Relaxed structures from a DFT study of the recoil ejection of Cl from the surface of Si(100)-(2×1), with one H on each dimer atom, then modified (H replaced by Cl: 0.8 per nm²)

They can include metastable forms, forms that only their symmetry keeps from distorting, and reference structures, such as a clean host or a free molecule. Many lattices were held, and may come from another functional. Learned potentials proposed many of the starting structures, and made any amorphous part.

A slab (1 Cl, 23 H and 56 Si atoms), relaxed in r2SCAN with the first 32 atoms held:
80
Lattice="10.8715 0 0 0 10.8715 0 0 0 24.8" pbc="T T F"
H 0.806 0.806 2.006
H 6.239 0.804 2
H 1.912 1.912 2.006
H 7.35 1.914 2
H 3.524 3.524 2.006
H 8.957 3.522 2
H 4.63 4.63 2.006
H 10.068 4.632 2
H 0.804 6.239 2
H 6.242 6.242 2.006
H 7.348 7.348 2.006
H 1.914 7.35 2
H 3.522 8.957 2
H 8.959 8.959 2.006
H 4.632 10.068 2
H 10.066 10.066 2.006
Si 0 0 2.928
Si 5.436 0 2.928
Si 2.718 2.718 2.928
Si 8.154 2.718 2.928
Si 0 5.436 2.928
Si 5.436 5.436 2.928
Si 2.718 8.154 2.928
Si 8.154 8.154 2.928
Si 4.077 1.359 4.287
Si 9.513 1.359 4.287
Si 1.359 4.077 4.287
Si 6.795 4.077 4.287
Si 4.077 6.795 4.287
Si 9.513 6.795 4.287
Si 1.359 9.513 4.287
Si 6.795 9.513 4.287
Si 8.13 0.024 5.644
Si 5.458 2.695 5.643
Si 10.848 2.742 5.643
Si 8.177 5.413 5.643
Si 2.694 5.459 5.644
Si 0.023 8.132 5.643
Si 5.413 8.177 5.644
Si 2.743 10.847 5.643
Si 1.36 1.358 6.913
Si 4.077 4.077 6.917
Si 6.795 6.795 6.918
Si 9.512 9.513 6.917
Si 6.793 1.359 7.082
Si 9.512 4.077 7.083
Si 1.359 6.796 7.082
Si 4.078 9.511 7.086
Si 2.72 2.712 8.229
Si 5.436 5.435 8.233
Si 8.155 8.153 8.233
Si 0.006 10.87 8.229
Si 8.148 2.721 8.481
Si 10.868 5.441 8.481
Si 2.72 8.15 8.485
Si 5.439 10.87 8.486
Si 9.579 1.277 9.714
Si 4.003 1.433 9.725
Si 1.439 4.01 9.713
Si 6.716 4.154 9.727
Si 4.154 6.714 9.726
Si 9.434 6.872 9.727
Si 6.874 9.434 9.726
Si 1.283 9.585 9.725
Si 2.215 0.502 10.941
Si 0.51 2.207 10.906
Si 4.928 3.223 10.947
Si 3.225 4.926 10.948
Si 7.648 5.94 10.949
Si 5.945 7.644 10.944
Si 10.366 8.66 10.947
Si 8.663 10.363 10.948
H 2.564 0.151 12.348
H 5.305 2.842 12.34
H 2.838 5.303 12.338
H 8.026 5.56 12.341
H 5.564 8.023 12.337
H 10.745 8.281 12.34
H 8.285 10.749 12.338
Cl 10.836 2.753 12.842
